Relaxed point defects in Mg2CdSeS2 (Cmc21)

Each is one defect in a periodic cell, named by the atoms that it adds and removes. Nearby atoms may have rearranged, and its site needn't be the most stable one. Unless it was free, the lattice is the bulk crystal's, which may come from another functional.

N in place of one S atom (Cd8Mg16NS15Se8, charge +3), relaxed in HSE06:
48
Lattice="0 -7.112 6.6439 0 -7.112 -6.6439 12.3793 0 0" pbc="T T T"
Cd 0.213 -5.036 -4.359
S 8.302 -9.552 -4.2
S 10.239 -5.987 -4.231
S 3.88 -9.322 -4.113
Se 6.151 -5.828 -4.082
Se 0.052 -9.249 -3.949
Mg 3.886 -4.823 -3.631
Cd 6.169 -8.39 -3.485
Mg 8.345 -4.649 -3.414
Mg 10.144 -8.238 -3.327
N 2.065 -5.784 -3.278
Mg 2.136 -7.863 -3.082
Se 1.765 -4.827 -1.72
S 4.111 -11.821 -0.881
S 8.257 -11.817 -0.928
S 10.181 -8.269 -0.883
S 8.339 -4.668 -0.947
S 2.072 -1.202 -0.86
S 10.124 -1.154 -0.894
Se 6.127 -8.448 -0.831
S 3.848 -4.641 -0.794
Se 6.129 -1.328 -0.813
S 2.119 -8.324 -0.684
Se 12.323 -11.96 -0.606
Cd 6.349 -5.985 -0.161
Cd 6.21 -13.037 -0.08
Mg 10.05 -13.108 -0.021
Mg 4.032 -9.605 0.036
Mg 8.276 -9.573 -0.026
Cd 12.288 -9.32 0.006
Mg 8.256 -2.429 0.029
Mg 9.826 -6.17 0.134
Mg 3.995 -2.27 0.128
Cd 12.263 -1.679 0.168
Mg 2.518 -6.3 0.462
S 8.267 -9.482 2.405
Se 6.076 -5.816 2.434
S 3.983 -9.59 2.459
S 10.227 -5.958 2.474
Se 12.272 -9.534 2.624
S 2.095 -5.974 2.822
Cd 6.115 -8.393 3.188
Mg 10.163 -8.287 3.306
Mg 8.245 -4.708 3.29
Cd 12.247 -4.688 3.265
Mg 4.103 -4.479 3.339
Mg 2.047 -8.493 3.351
Mg 2.136 -5.957 5.473

N in place of one S atom (Cd8Mg16NS15Se8, charge +2, atomic moments summing to 0.6 μB), relaxed in HSE06:
48
Lattice="0 -7.112 6.6439 0 -7.112 -6.6439 12.3793 0 0" pbc="T T T"
Se 5.059 -6.431 -4.514
N 3.227 -6.331 -4.392
S 8.365 -9.489 -4.168
S 10.036 -5.985 -4.206
Se 0.116 -9.219 -4.013
Mg 2.432 -8.099 -3.459
Cd 6.096 -8.767 -3.375
Mg 3.613 -4.55 -3.326
Cd 11.839 -4.535 -3.288
Mg 10.257 -8.242 -3.238
Mg 8.509 -4.477 -3.154
S 2.188 -8.166 -0.999
S 4.027 -4.717 -0.971
S 8.39 -11.767 -0.859
S 4.014 -11.716 -0.915
S 10.263 -1.127 -0.87
Se 6.211 -8.372 -0.785
S 10.276 -8.215 -0.809
Se 0.019 -4.785 -0.787
S 8.32 -4.679 -0.8
S 2.18 -1.101 -0.79
Se 6.194 -1.264 -0.736
Cd 6.182 -12.873 -0.567
Se 0.182 -11.991 -0.553
Cd 0.088 -9.369 -0.199
Cd 6.149 -5.837 -0.079
Mg 10.293 -13.066 -0.034
Mg 8.374 -9.486 0.006
Mg 4.015 -9.44 -0.039
Mg 2.16 -5.972 0.005
Mg 4.031 -2.467 -0.037
Mg 8.379 -2.366 0.036
Cd 0.021 -2.228 -0.008
Mg 10.265 -5.945 0.081
Mg 2.427 -13.129 0.257
S 3.97 -9.486 2.425
S 2.054 -6.001 2.428
S 3.986 -2.656 2.374
S 8.332 -9.466 2.465
Se 0.017 -9.315 2.496
S 10.339 -5.851 2.52
Se 6.209 -5.84 2.58
Cd 6.146 -8.397 3.235
Mg 10.252 -8.136 3.33
Mg 3.957 -4.839 3.311
Mg 8.392 -4.666 3.317
Mg 2.124 -8.193 3.42
Cd 0.098 -4.684 3.398

N in place of one S atom (Cd8Mg16NS15Se8, charge +1), relaxed in HSE06:
48
Lattice="0 -7.112 6.6439 0 -7.112 -6.6439 12.3793 0 0" pbc="T T T"
N 3.243 -6.231 -4.371
Se 5.22 -6.245 -4.398
S 8.371 -9.508 -4.182
S 9.998 -5.988 -4.209
Se 0.162 -9.191 -4.001
Mg 2.526 -7.97 -3.469
Cd 6.123 -8.61 -3.443
Mg 10.269 -8.256 -3.267
Mg 3.665 -4.569 -3.273
Cd 11.782 -4.512 -3.275
Mg 8.345 -4.546 -3.215
S 4.037 -11.744 -0.953
S 2.191 -8.173 -0.996
S 3.996 -4.697 -0.895
S 10.266 -1.139 -0.864
S 8.327 -11.827 -0.842
Se 6.213 -8.396 -0.808
S 10.272 -8.243 -0.826
Se 12.367 -4.787 -0.776
S 8.316 -4.714 -0.841
Se 6.217 -1.346 -0.842
S 2.186 -1.094 -0.805
Se 0.19 -12.016 -0.546
Cd 6.129 -12.987 -0.31
Cd 0.097 -9.395 -0.207
Mg 4.018 -9.485 -0.06
Cd 6.127 -5.857 -0.124
Mg 10.277 -13.064 -0.041
Mg 8.362 -9.53 -0.023
Mg 2.14 -5.982 0.012
Mg 4.053 -2.432 -0.017
Mg 8.37 -2.403 0.011
Cd 0.044 -2.22 0.004
Mg 10.242 -5.97 0.078
Mg 2.523 -13.146 0.33
S 3.943 -9.488 2.406
S 8.336 -9.498 2.436
S 2.056 -5.977 2.437
S 4.02 -2.602 2.39
Se 12.376 -9.299 2.495
Se 6.206 -5.858 2.525
S 10.318 -5.844 2.527
Cd 6.129 -8.413 3.168
Mg 10.226 -8.142 3.333
Mg 3.995 -4.81 3.285
Mg 8.339 -4.681 3.338
Mg 2.128 -8.185 3.409
Cd 0.095 -4.666 3.411

N in place of one S atom (Cd8Mg16NS15Se8, atomic moments summing to 0.6 μB), loosely relaxed in HSE06:
48
Lattice="0 -7.112 6.6439 0 -7.112 -6.6439 12.3793 0 0" pbc="T T T"
S 4.063 -9.525 -4.194
S 8.38 -9.531 -4.211
N 2.174 -6.005 -4.225
S 10.31 -5.927 -4.2
Se 0.098 -9.288 -4.115
Se 6.092 -5.82 -4.079
Cd 0.259 -4.835 -3.629
Mg 2.292 -7.995 -3.473
Cd 6.228 -8.392 -3.445
Mg 10.271 -8.219 -3.354
Mg 3.757 -4.853 -3.339
Mg 8.339 -4.705 -3.341
S 2.181 -8.193 -0.982
S 8.317 -11.825 -0.886
S 10.229 -8.25 -0.898
Se 0.042 -4.862 -0.92
S 4.008 -4.721 -0.901
S 8.328 -4.713 -0.885
S 10.234 -1.138 -0.897
S 3.943 -11.862 -0.766
Se 6.172 -8.427 -0.773
Se 6.177 -1.301 -0.795
S 2.149 -1.117 -0.813
Se 0.024 -11.938 -0.717
Cd 0.044 -9.335 -0.165
Cd 6.158 -12.961 -0.101
Cd 6.164 -5.856 -0.116
Cd 12.377 -2.324 -0.139
Mg 10.221 -13.081 -0.004
Mg 3.987 -9.54 -0.001
Mg 8.346 -9.54 -0.013
Mg 2.144 -5.976 0.031
Mg 10.258 -5.961 -0.045
Mg 4.032 -2.45 -0.005
Mg 8.343 -2.423 -0.025
Mg 2.076 -13.149 0.298
S 8.325 -9.529 2.438
S 10.277 -5.937 2.424
S 3.943 -9.621 2.461
Se 0.03 -9.363 2.506
S 2.145 -5.955 2.47
Se 6.146 -5.851 2.559
Cd 6.119 -8.451 3.187
Mg 10.229 -8.241 3.293
Cd 0.033 -4.755 3.261
Mg 8.336 -4.715 3.298
Mg 2.149 -8.222 3.374
Mg 4.004 -4.68 3.407

N in place of one S atom (Cd8Mg16NS15Se8, charge -1), relaxed in HSE06:
48
Lattice="0 -7.112 6.6439 0 -7.112 -6.6439 12.3793 0 0" pbc="T T T"
S 4.001 -9.496 -4.203
S 8.339 -9.537 -4.2
N 2.222 -6.011 -4.225
S 10.299 -5.948 -4.183
Se 0.047 -9.333 -4.1
Se 6.148 -5.802 -4.078
Cd 0.372 -5.037 -3.599
Cd 6.166 -8.376 -3.467
Mg 2.182 -7.883 -3.485
Mg 3.723 -4.893 -3.483
Mg 10.245 -8.236 -3.346
Mg 8.365 -4.71 -3.333
S 2.146 -8.202 -0.964
S 3.998 -4.695 -0.961
S 8.338 -11.817 -0.88
S 10.24 -8.257 -0.881
Se 0.007 -4.839 -0.868
S 8.326 -4.704 -0.869
S 10.238 -1.133 -0.882
S 3.992 -11.824 -0.821
Se 6.174 -8.408 -0.783
Se 6.175 -1.289 -0.783
S 2.146 -1.071 -0.829
Se 0.06 -11.97 -0.726
Cd 6.165 -12.941 -0.089
Cd 0.045 -9.383 -0.113
Cd 6.13 -5.825 -0.147
Cd 0.024 -2.303 -0.119
Mg 10.252 -13.074 0.016
Mg 3.98 -9.517 -0.015
Mg 8.344 -9.53 -0.008
Mg 2.137 -5.96 -0.01
Mg 10.256 -5.964 -0.023
Mg 3.999 -2.436 -0.017
Mg 8.345 -2.414 -0.014
Mg 2.179 -13.097 0.404
S 3.978 -9.59 2.441
S 8.324 -9.526 2.446
S 2.145 -5.971 2.442
S 10.267 -5.97 2.444
Se 6.148 -5.83 2.536
Se 0.026 -9.454 2.551
Cd 6.122 -8.428 3.191
Mg 10.26 -8.277 3.305
Cd 0.034 -4.781 3.259
Mg 8.339 -4.721 3.305
Mg 2.138 -8.245 3.355
Mg 3.99 -4.656 3.368
